Relaxed structures: C2/c BiO2(111) on P-6m2 GaSe(0001)

1 cell of BiO2(111) on 4 of GaSe(0001), with [1-10] along [1-100]; the film is strained by +0.8% and −4.3% in the plane and +1.2% along its normal. The learned potential PET-MAD placed the film on the substrate, for up to three pairs of terminations. DFT then relaxed up to 6 Å on each side of the interface, with the rest of the substrate held and the rest of the film rigid, and the same atoms of each slab alone.

The interface (24 Bi, 32 Ga, 48 O and 32 Se atoms), relaxed in r2SCAN+rVV10:
136
Lattice="0 6.5122 0 -7.5196 0 0 0 0 64" pbc="T T F"
Se -5.641 1.089 6.875
Se -1.881 1.089 6.875
Se -3.761 4.345 6.875
Se -0.001 4.345 6.875
Ga -3.762 0.003 8.037
Ga -0.002 0.003 8.037
Ga -5.642 3.259 8.037
Ga -1.882 3.259 8.037
Ga -7.519 0 10.478
Ga -3.759 0 10.478
Ga -5.639 3.256 10.478
Ga -1.879 3.256 10.478
Se -5.64 1.085 11.639
Se -1.88 1.085 11.639
Se -3.76 4.341 11.639
Se 0 4.341 11.639
Se -3.76 0 14.906
Se 0 0 14.906
Se -5.64 3.256 14.906
Se -1.88 3.256 14.906
Ga -3.76 2.171 16.063
Ga 0 2.171 16.063
Ga -5.64 5.427 16.063
Ga -1.88 5.427 16.063
Ga -3.76 2.171 18.494
Ga 0 2.171 18.494
Ga -5.64 5.427 18.494
Ga -1.88 5.427 18.494
Se -3.76 0 19.652
Se 0 0 19.652
Se -5.64 3.256 19.652
Se -1.88 3.256 19.652
Se -5.64 1.085 22.919
Se -1.88 1.085 22.919
Se -3.76 4.341 22.919
Se 0 4.341 22.919
Ga -3.76 0 24.077
Ga 0 0 24.077
Ga -5.64 3.256 24.077
Ga -1.88 3.256 24.077
Ga -3.76 0 26.509
Ga 0 0 26.509
Ga -5.64 3.256 26.509
Ga -1.88 3.256 26.509
Se -5.64 1.085 27.667
Se -1.88 1.085 27.667
Se -3.76 4.341 27.667
Se 0 4.341 27.667
Se -3.76 0 30.934
Se 0 0 30.934
Se -5.64 3.256 30.934
Se -1.88 3.256 30.934
Ga -7.509 2.169 32.088
Ga -3.764 2.171 32.087
Ga -5.642 5.424 32.09
Ga -1.882 5.435 32.093
Ga -7.494 2.165 34.522
Ga -3.751 2.159 34.518
Ga -5.634 5.423 34.526
Ga -1.892 5.428 34.525
Se -1.858 3.248 35.609
Se -3.774 0.002 35.669
Se -5.616 3.254 35.69
Se 0 6.503 35.67
O -2.954 4.712 38.02
O -2.311 1.356 38.07
O -0.186 3.812 38.414
O -5.893 1.31 38.67
O -5.57 5.265 38.949
Bi -2.08 3.148 39.077
Bi -0.033 6.469 39.189
Bi -5.861 3.255 39.264
Bi -3.602 6.322 39.272
O -3.949 2.813 40.071
O -0.957 1.85 40.33
O -1.87 4.986 40.461
O -6.428 3.429 41.25
O -6.949 0.023 41.306
O -4.263 5.557 41.731
Bi -0.47 1.85 42.412
O -2.235 0.578 42.507
O -2.445 3.029 42.542
Bi -2.343 5.059 42.532
Bi -4.214 1.779 42.619
Bi -6.106 5.085 42.558
O -0.433 4.556 43.345
O -5.139 3.615 43.683
O -5.863 0.234 43.834
O -2.949 5.182 44.571
O -3.678 1.787 44.735
O -0.862 0.85 45.069
Bi -4.593 3.608 45.804
Bi -6.468 0.335 45.882
Bi -2.709 0.335 45.886
O -6.364 2.364 45.883
O -6.573 4.818 45.892
Bi -0.82 3.577 45.968
O -4.557 6.334 46.7
O -1.744 5.394 47.038
O -2.468 2.012 47.189
O -7.073 0.448 47.926
O -0.283 3.565 48.09
O -4.986 2.628 48.424
O -3.178 0.084 49.247
Bi -6.833 2.113 49.241
Bi -3.072 2.113 49.236
O -2.969 4.142 49.238
Bi -1.198 5.386 49.16
Bi -4.944 5.356 49.323
O -1.162 1.6 50.055
O -5.868 0.66 50.393
O -6.592 3.79 50.544
O -3.678 2.226 51.281
O -4.407 5.343 51.446
O -1.591 4.407 51.779
Bi -5.318 0.675 52.5
O -7.288 1.885 52.615
Bi -7.193 3.914 52.594
Bi -3.435 3.879 52.561
O -7.097 5.944 52.614
Bi -1.54 0.62 52.709
O -5.271 3.427 53.43
O -2.581 2.451 53.836
O -3.094 5.566 53.846
O -0.143 3.987 54.681
O -1.072 0.633 54.807
O -5.571 6.2 55.033
Bi -3.635 5.766 55.827
Bi -1.938 2.539 55.936
Bi -5.899 2.71 55.889
Bi -7.431 5.869 56.056
O -3.943 3.767 56.189
O -3.621 1.181 56.465
O -1.805 5.177 56.693
O -7.228 1.163 57.035
O -6.566 4.325 57.123

The strained slab of C2/c BiO2(111) alone (24 Bi and 48 O atoms), relaxed in r2SCAN+rVV10:
72
Lattice="0 6.5122 0 -7.5196 0 0 0 0 33.6" pbc="T T F"
O -2.937 4.655 7.225
O -2.214 1.306 7.311
O -0.16 3.834 7.694
O -5.893 1.325 7.903
O -5.539 5.245 8.22
Bi -2.052 3.112 8.278
Bi -0.015 6.481 8.421
Bi -5.844 3.247 8.532
Bi -3.545 6.263 8.477
O -3.915 2.786 9.298
O -0.922 1.851 9.572
O -1.879 4.998 9.679
O -6.947 0.016 10.542
O -6.385 3.419 10.516
O -4.241 5.574 10.963
O -2.215 0.591 11.748
Bi -0.449 1.857 11.658
O -2.419 3.045 11.778
Bi -6.08 5.1 11.799
Bi -2.32 5.073 11.765
Bi -4.19 1.792 11.852
O -0.408 4.573 12.582
O -5.113 3.632 12.921
O -5.838 0.251 13.071
O -2.924 5.199 13.808
O -3.653 1.804 13.973
O -0.836 0.867 14.307
Bi -4.568 3.625 15.042
Bi -6.442 0.352 15.119
Bi -2.683 0.352 15.123
O -6.339 2.381 15.121
O -6.548 4.835 15.13
Bi -0.794 3.594 15.205
O -4.532 6.351 15.937
O -1.718 5.411 16.276
O -2.442 2.029 16.426
O -7.048 0.465 17.163
O -0.257 3.582 17.328
O -4.961 2.645 17.662
Bi -1.173 5.403 18.397
O -3.152 0.101 18.485
Bi -6.807 2.13 18.479
Bi -3.047 2.13 18.474
O -2.943 4.159 18.476
Bi -4.918 5.372 18.56
O -1.136 1.617 19.292
O -5.842 0.677 19.631
O -6.566 3.807 19.781
O -3.652 2.243 20.518
O -4.381 5.36 20.683
O -1.565 4.424 21.017
Bi -5.292 0.692 21.737
Bi -7.168 3.931 21.832
Bi -3.409 3.896 21.799
Bi -1.515 0.637 21.946
O -7.262 1.902 21.852
O -7.072 5.961 21.851
O -5.245 3.444 22.667
O -2.555 2.468 23.073
O -3.069 5.582 23.083
O -0.117 4.004 23.919
O -1.046 0.65 24.045
O -5.545 6.217 24.27
Bi -5.873 2.727 25.126
Bi -3.609 5.783 25.064
Bi -1.913 2.556 25.173
Bi -7.406 5.886 25.293
O -3.917 3.784 25.427
O -3.596 1.198 25.703
O -1.78 5.194 25.93
O -7.202 1.18 26.272
O -6.541 4.341 26.36

The interface (24 Bi, 32 Ga, 48 O and 32 Se atoms), relaxed in r2SCAN+rVV10:
136
Lattice="0 6.5122 0 -7.5196 0 0 0 0 64" pbc="T T F"
Se -3.761 0.003 6.877
Se -0.001 0.003 6.877
Se -5.641 3.259 6.877
Se -1.881 3.259 6.877
Ga -3.762 2.173 8.038
Ga -0.002 2.173 8.038
Ga -5.642 5.429 8.038
Ga -1.882 5.429 8.038
Ga -7.518 2.171 10.479
Ga -3.759 2.171 10.479
Ga -5.639 5.427 10.479
Ga -1.879 5.427 10.479
Se -3.76 0 11.64
Se 0 0 11.64
Se -5.64 3.256 11.64
Se -1.88 3.256 11.64
Se -5.64 1.085 14.907
Se -1.88 1.085 14.907
Se -3.76 4.341 14.907
Se 0 4.341 14.907
Ga -3.76 0 16.065
Ga 0 0 16.065
Ga -5.64 3.256 16.065
Ga -1.88 3.256 16.065
Ga -3.76 0 18.497
Ga 0 0 18.497
Ga -5.64 3.256 18.497
Ga -1.88 3.256 18.497
Se -5.64 1.085 19.655
Se -1.88 1.085 19.655
Se -3.76 4.341 19.655
Se 0 4.341 19.655
Se -3.76 0 22.922
Se 0 0 22.922
Se -5.64 3.256 22.922
Se -1.88 3.256 22.922
Ga -3.76 2.171 24.079
Ga 0 2.171 24.079
Ga -5.64 5.427 24.079
Ga -1.88 5.427 24.079
Ga -3.76 2.171 26.51
Ga 0 2.171 26.51
Ga -5.64 5.427 26.51
Ga -1.88 5.427 26.51
Se -3.76 0 27.668
Se 0 0 27.668
Se -5.64 3.256 27.668
Se -1.88 3.256 27.668
Se -5.64 1.085 30.935
Se -1.88 1.085 30.935
Se -3.76 4.341 30.935
Se 0 4.341 30.935
Ga -3.764 0 32.089
Ga -5.642 3.253 32.092
Ga -1.881 3.264 32.094
Ga -7.509 6.51 32.089
Ga -5.632 3.251 34.527
Ga -1.891 3.256 34.526
Ga -7.492 6.505 34.523
Ga -3.75 6.499 34.519
Se -1.856 1.075 35.61
Se -5.614 1.082 35.69
Se -7.518 4.331 35.671
Se -3.773 4.341 35.671
O -2.941 2.534 38.02
O -2.299 5.69 38.07
O -0.173 1.632 38.413
O -5.879 5.643 38.67
O -5.557 3.087 38.95
Bi -2.067 0.969 39.077
Bi -0.02 4.289 39.189
Bi -5.848 1.076 39.263
Bi -3.589 4.144 39.272
O -3.936 0.634 40.07
O -0.943 6.182 40.33
O -1.855 2.807 40.461
O -6.414 1.249 41.249
O -6.935 4.356 41.306
O -4.249 3.376 41.731
Bi -0.456 6.182 42.411
O -2.431 0.848 42.542
Bi -2.329 2.878 42.532
O -2.22 4.91 42.507
Bi -6.092 2.904 42.558
Bi -4.2 6.11 42.619
O -0.419 2.375 43.345
O -5.125 1.435 43.683
O -5.849 4.566 43.834
O -2.935 3.001 44.571
O -3.664 6.119 44.735
O -0.848 5.182 45.069
Bi -4.579 1.427 45.804
O -6.35 0.184 45.883
O -6.559 2.638 45.892
Bi -6.454 4.666 45.881
Bi -2.695 4.667 45.886
Bi -0.806 1.397 45.968
O -4.543 4.154 46.7
O -1.729 3.213 47.038
O -2.454 6.344 47.189
O -7.059 4.779 47.926
O -0.268 1.385 48.09
O -4.972 0.448 48.424
O -2.955 1.962 49.238
Bi -1.184 3.205 49.16
O -3.164 4.416 49.247
Bi -6.819 6.445 49.241
Bi -3.058 6.444 49.236
Bi -4.93 3.175 49.323
O -1.148 5.932 50.055
O -5.853 4.991 50.393
O -6.578 1.61 50.544
O -3.664 0.045 51.281
O -4.393 3.163 51.445
O -1.577 2.226 51.779
Bi -5.304 5.007 52.5
Bi -7.179 1.733 52.594
Bi -3.42 1.698 52.561
O -7.083 3.763 52.614
O -7.274 6.216 52.615
Bi -1.526 4.952 52.708
O -5.257 1.246 53.43
O -2.566 0.271 53.836
O -3.08 3.385 53.845
O -0.129 1.807 54.681
O -1.057 4.964 54.807
O -5.556 4.02 55.033
Bi -3.621 3.586 55.827
Bi -1.924 0.359 55.936
Bi -5.885 0.53 55.889
Bi -7.417 3.688 56.056
O -3.929 1.587 56.189
O -3.607 5.513 56.465
O -1.791 2.996 56.693
O -7.214 5.495 57.035
O -6.552 2.144 57.123
